Relaxed surfaces of Sr6Sn2O (P21/c)

Miller indices refer to the conventional cell with roughly a = 7.5 Å, b = 7.5 Å, c = 13.0 Å, beta = 125.3°. A slab's termination, or an adsorbate's site, needn't be the most stable one. Unless it was free, the lattice is the bulk crystal's, which may come from another functional.

A (21-3) slab (8 O, 16 Sn and 48 Sr atoms), relaxed in r2SCAN+rVV10 with the first 32 atoms held:
72
Lattice="12.8445 0 0 -4.2972 14.2215 0 0 0 26.8484" pbc="T T F"
Sn 10.664 7.013 11.03
Sr 11.48 3.516 11.094
Sr 3.426 10.445 11.103
Sn -4.266 14.2 11.077
Sr 4.206 6.902 11.36
Sr 2.07 14.028 11.369
O 4.278 1.237 11.836
O 2.129 8.348 11.836
Sr 2.188 2.667 12.304
Sr 0.052 9.793 12.313
Sn 8.523 2.495 12.596
Sr 0.832 6.25 12.57
Sn 6.439 9.682 12.643
Sr 5.622 13.179 12.579
Sr 7.666 5.855 12.657
Sr -1.219 13.392 12.798
Sr 9.752 8.456 14.051
Sr 5.164 1.772 14.192
Sn 2.094 12.165 14.205
Sr 11.998 1.376 14.279
Sn 4.306 5.132 14.252
Sr 2.911 8.669 14.269
Sr 10.642 4.96 14.545
Sr 8.481 12.055 14.535
O 8.552 6.39 15.012
O 6.404 13.5 15.012
Sr 8.624 0.724 15.489
Sr 6.463 7.82 15.479
Sr 5.106 11.403 15.745
Sn 2.166 0.614 15.819
Sr 1.35 4.11 15.755
Sn -0.046 7.647 15.771
Sr 4.471 5.459 7.673
Sr 2.349 12.452 7.7
Sr -3.121 12.429 8.04
Sr -0.958 5.341 8.08
Sn 6.49 1.698 8.202
Sr -0.01 1.96 8.201
Sn 4.377 8.873 8.258
Sr -2.187 9.074 8.307
O 10.827 3.232 8.776
Sr 8.538 4.317 8.865
O 8.677 10.37 8.856
Sr 6.4 11.426 8.886
Sr 9.504 1.023 9.323
Sr 1.418 8.091 9.308
Sr 3.529 0.853 9.361
Sr 7.38 8.161 9.507
Sn 1.924 4.493 9.599
Sn -0.232 11.592 9.618
Sr 5.521 3.304 10.933
Sr 9.319 10.814 11.172
Sr -0.786 11.034 15.677
Sr 7.309 4.323 15.915
Sn 10.906 3.133 17.249
Sn 8.765 10.256 17.231
Sr 1.153 13.687 17.342
Sr 3.326 6.603 17.525
Sr 9.301 6.773 17.487
Sr 7.115 13.757 17.541
Sr 4.292 3.31 17.984
Sr 2.133 10.421 17.963
O -0.145 11.478 17.993
O 2.003 4.395 18.073
Sr -2.124 12.774 18.541
Sr -0.004 5.667 18.648
Sn 6.34 5.928 18.646
Sn 4.156 12.975 18.59
Sr 0.943 2.285 18.768
Sr -1.191 9.419 18.808
Sr 6.183 9.396 19.148
Sr 8.359 2.168 19.176

A (21-2) slab (16 O, 32 Sn and 96 Sr atoms), relaxed in r2SCAN+rVV10 with the first 62 atoms held:
144
Lattice="16.5924 0 0 0.004 20.983 0 0 0 28.7544" pbc="T T F"
Sr 2.311 5.499 11.85
Sr 2.313 15.991 11.85
Sr 10.848 0.253 11.972
Sr 10.718 4.991 12.022
Sr 2.35 10.236 11.986
Sr 10.85 10.745 11.972
Sr 10.72 15.482 12.022
Sr 2.352 20.728 11.986
Sr 8.42 7.793 12.401
Sr 8.422 18.285 12.401
Sn 16.591 2.617 12.748
O 8.251 5.243 12.711
Sn 16.505 7.868 12.674
Sn 16.593 13.109 12.748
O 8.253 15.734 12.711
Sn 16.507 18.359 12.674
Sr 8.083 2.692 13.021
Sr 8.085 13.184 13.021
Sr 14.153 0.249 13.437
Sr 5.785 5.495 13.4
Sr 14.155 10.74 13.437
Sr 5.787 15.986 13.4
Sr 5.655 10.232 13.45
Sr 5.657 20.723 13.45
Sr 14.192 4.986 13.572
Sr 14.194 15.478 13.572
Sr 3.413 2.547 14.058
Sr 3.415 13.038 14.058
Sn 11.616 2.621 14.39
Sn 11.506 7.863 14.364
O 3.266 10.488 14.377
Sn 11.618 13.113 14.39
Sn 11.508 18.354 14.364
O 3.268 20.979 14.377
Sr 3.116 7.937 14.697
Sr 3.118 18.429 14.697
Sr 8.93 5.498 15.182
Sr 8.932 15.989 15.182
Sr 0.875 0.252 15.304
Sr 8.969 10.235 15.318
Sr 0.877 10.744 15.304
Sr 8.971 20.727 15.318
Sr 0.744 4.989 15.354
Sr 0.746 15.481 15.354
Sr 15.039 7.792 15.733
Sr 15.041 18.283 15.733
O 14.87 5.241 16.043
Sn 6.531 7.867 16.006
O 14.872 15.733 16.043
Sn 6.533 18.358 16.006
Sn 6.617 2.616 16.08
Sn 6.619 13.108 16.08
Sr 14.701 2.691 16.353
Sr 14.703 13.182 16.353
Sr 12.404 5.493 16.732
Sr 12.406 15.985 16.732
Sr 4.179 0.248 16.769
Sr 12.273 10.231 16.782
Sr 4.181 10.739 16.769
Sr 12.275 20.722 16.782
Sr 4.218 4.985 16.904
Sr 4.22 15.476 16.904
Sr 7.1 8.011 7.734
Sr 6.961 18.34 7.906
O 6.487 10.098 8.05
Sn 14.513 7.733 8.125
Sn 14.52 18.238 8.121
Sr 11.855 5.575 8.179
Sr 11.836 16.098 8.17
Sr 11.939 10.076 8.288
Sr 11.924 20.598 8.281
Sr 1.385 7.582 8.571
Sr 1.403 18.072 8.568
Sr 4.241 0.095 8.797
Sr 4.412 10.491 8.754
Sr 4.093 5.181 8.868
Sr 4.112 15.623 8.86
O 1.684 5.254 9.488
Sn 10.339 13.219 9.541
O 1.707 15.745 9.476
Sn 10.261 2.682 9.567
Sr 1.435 2.795 9.629
Sn 9.888 7.846 9.585
Sr 7.828 11.041 9.641
Sr 1.473 13.267 9.638
Sn 9.842 18.392 9.557
Sr 7.809 0.495 9.827
Sr 7.75 4.918 10.107
Sr 15.757 5.531 10.144
Sr 15.542 10.1 10.114
Sr 7.771 15.36 10.092
Sr 15.767 16.026 10.135
Sr 15.554 20.607 10.113
Sr 13.337 2.464 10.774
Sr 13.356 12.957 10.778
Sn 4.91 18.349 10.905
Sn 4.914 2.632 11.013
Sn 4.836 7.781 11.039
Sn 4.905 13.159 11.043
O 13.264 0.017 11.143
O 13.266 10.506 11.146
Sr 12.989 18.477 11.249
Sr 12.988 7.976 11.256
Sr 10.133 2.508 17.499
Sr 10.137 12.99 17.505
O 9.858 10.467 17.612
O 9.86 20.961 17.608
Sn 1.693 2.703 17.715
Sn 1.616 7.852 17.742
Sn 1.628 18.308 17.712
Sn 1.623 13.119 17.849
Sr 9.784 8.02 17.98
Sr 9.77 18.51 17.976
Sr 7.58 0.384 18.641
Sr 7.365 4.953 18.61
Sr 15.372 5.566 18.647
Sr 7.572 10.86 18.641
Sr 7.358 15.441 18.619
Sr 15.355 16.107 18.662
Sr 15.312 9.989 18.927
Sr 5.094 7.689 19.125
Sr 5.06 18.2 19.116
Sr 15.297 20.427 19.114
Sn 13.234 2.638 19.17
Sn 12.86 7.802 19.187
Sn 13.283 13.075 19.197
Sn 12.787 18.248 19.213
O 4.845 5.23 19.267
O 4.826 15.722 19.278
Sr 2.436 5.303 19.886
Sr 2.422 15.844 19.894
Sr 2.288 10.389 19.957
Sr 2.122 20.976 20.001
Sr 5.145 2.902 20.184
Sr 5.13 13.395 20.187
Sr 11.182 0.408 20.466
Sr 11.202 10.869 20.473
Sn 8.609 2.751 20.63
Sr 11.266 4.909 20.576
Sn 8.605 13.229 20.634
Sr 11.29 15.369 20.585
O 0.042 0.386 20.705
Sr 16.164 13.127 20.849
Sr 16.022 2.473 21.02

A (013) slab (8 O, 16 Sn and 48 Sr atoms), relaxed in r2SCAN+rVV10 with the first 28 atoms held:
72
Lattice="7.4611 0 0 0.0044 24.5817 0 0 0 27.9791" pbc="T T F"
O 3.733 5.59 11.827
O 0.004 17.88 11.827
Sr 5.635 3.927 12.328
Sr 1.729 16.061 12.407
Sn 3.72 10.009 12.639
Sn 7.453 22.4 12.592
Sr 7.112 10.1 12.679
Sr 3.384 22.371 12.688
Sr 5.563 16.437 12.792
Sr 2.008 3.985 12.863
Sr 5.457 0.492 13.954
Sr 1.907 12.622 14.025
Sr 4.086 6.688 14.129
Sr 0.358 18.959 14.138
Sn 0.017 6.66 14.225
Sn 3.749 19.051 14.178
Sr 5.741 12.999 14.41
Sr 1.831 0.55 14.489
O 0.004 11.179 14.99
O 3.737 23.47 14.99
Sr 5.639 21.808 15.491
Sr 1.729 9.36 15.57
Sn 3.72 3.307 15.802
Sr 7.112 3.399 15.841
Sn 7.453 15.698 15.755
Sr 3.384 15.67 15.851
Sr 5.563 9.736 15.954
Sr 2.013 21.866 16.026
Sr 0.295 6.956 7.619
Sr 3.979 19.264 7.626
Sr 1.824 1.645 7.993
Sr 5.795 1.781 8.229
Sn 3.552 7.906 8.181
Sr 2.411 14.058 8.232
Sn 7.275 20.06 8.205
Sr 5.446 10.774 8.633
O 0.068 0.15 8.804
O 3.648 12.254 8.936
Sr 1.65 22.74 8.989
Sr 3.566 4.743 9.355
Sr 7.112 16.803 9.368
Sr 5.699 22.954 9.378
Sn 0.109 4.302 9.642
Sr 2.048 10.629 9.672
Sn 3.721 16.698 9.76
Sr 5.428 7.352 10.84
Sn 3.785 1.12 10.93
Sr 1.798 19.372 10.866
Sn 0.223 13.319 10.987
Sr 4.304 13.329 10.979
Sr 0.341 0.935 11.112
Sr 5.685 19.617 11.209
Sr 1.844 7.2 11.284
Sn 7.436 0.167 17.237
Sr 1.707 6.054 17.348
Sr 0.439 12.246 17.265
Sr 5.395 18.494 17.276
Sn 3.943 12.44 17.468
Sr 4.013 24.36 17.458
Sr 5.725 6.243 17.8
Sr 2.011 18.459 17.938
O 7.425 4.314 18.072
O 3.736 16.59 18.091
Sr 1.808 2.716 18.601
Sr 5.748 15.211 18.559
Sn 3.92 21.208 18.621
Sn 7.43 9.028 18.661
Sr 5.775 2.81 19.069
Sr 3.202 9.474 19.161
Sr 2.281 14.949 19.242
Sr 7.175 22.041 19.225
Sr 6.28 11.543 20.424

A (013) slab (8 O, 16 Sn and 48 Sr atoms), relaxed in r2SCAN+rVV10 with the first 28 atoms held:
72
Lattice="7.4611 0 0 0.0044 24.5817 0 0 0 27.9791" pbc="T T F"
O 3.733 5.59 11.827
O 0.004 17.88 11.827
Sr 5.635 3.927 12.328
Sr 1.729 16.061 12.407
Sn 3.72 10.009 12.639
Sn 7.453 22.4 12.592
Sr 7.112 10.1 12.679
Sr 3.384 22.371 12.688
Sr 5.563 16.437 12.792
Sr 2.008 3.985 12.863
Sr 5.457 0.492 13.954
Sr 1.907 12.622 14.025
Sr 4.086 6.688 14.129
Sr 0.358 18.959 14.138
Sn 0.017 6.66 14.225
Sn 3.749 19.051 14.178
Sr 5.741 12.999 14.41
Sr 1.831 0.55 14.489
O 0.004 11.179 14.99
O 3.737 23.47 14.99
Sr 5.639 21.808 15.491
Sr 1.729 9.36 15.57
Sn 3.72 3.307 15.802
Sr 7.112 3.399 15.841
Sn 7.453 15.698 15.755
Sr 3.384 15.67 15.851
Sr 5.563 9.736 15.954
Sr 2.013 21.866 16.026
Sr 0.296 6.951 7.615
Sr 3.982 19.253 7.623
Sr 1.82 1.652 7.995
Sr 5.79 1.778 8.242
Sn 3.546 7.906 8.194
Sr 2.41 14.056 8.227
Sn 7.275 20.062 8.207
Sr 5.44 10.761 8.62
O 0.07 0.147 8.805
O 3.647 12.25 8.93
Sr 1.655 22.739 8.972
Sr 3.563 4.746 9.356
Sr 7.114 16.798 9.371
Sr 5.706 22.949 9.386
Sn 0.11 4.298 9.643
Sr 2.044 10.63 9.671
Sn 3.719 16.697 9.761
Sr 5.429 7.355 10.841
Sn 3.785 1.118 10.937
Sr 1.796 19.376 10.867
Sn 0.222 13.328 10.981
Sr 4.309 13.319 10.969
Sr 0.346 0.928 11.112
Sr 5.684 19.614 11.21
Sr 1.85 7.205 11.284
Sn 7.434 0.165 17.237
Sn 3.82 12.463 17.238
Sr 0.351 12.205 17.285
Sr 5.433 18.442 17.296
Sr 1.741 6.074 17.393
Sr 4.021 24.356 17.457
Sr 5.76 6.27 17.796
Sr 2.036 18.444 17.943
O 7.436 4.323 18.071
O 3.739 16.552 18.099
Sr 1.804 2.708 18.587
Sr 5.689 15.084 18.566
Sn 3.946 21.185 18.602
Sn 0.05 9.027 18.675
Sr 5.769 2.83 19.065
Sr 3.335 9.697 19.169
Sr 2.231 14.914 19.195
Sr 7.178 22.039 19.228
Sr 6.825 11.393 20.821
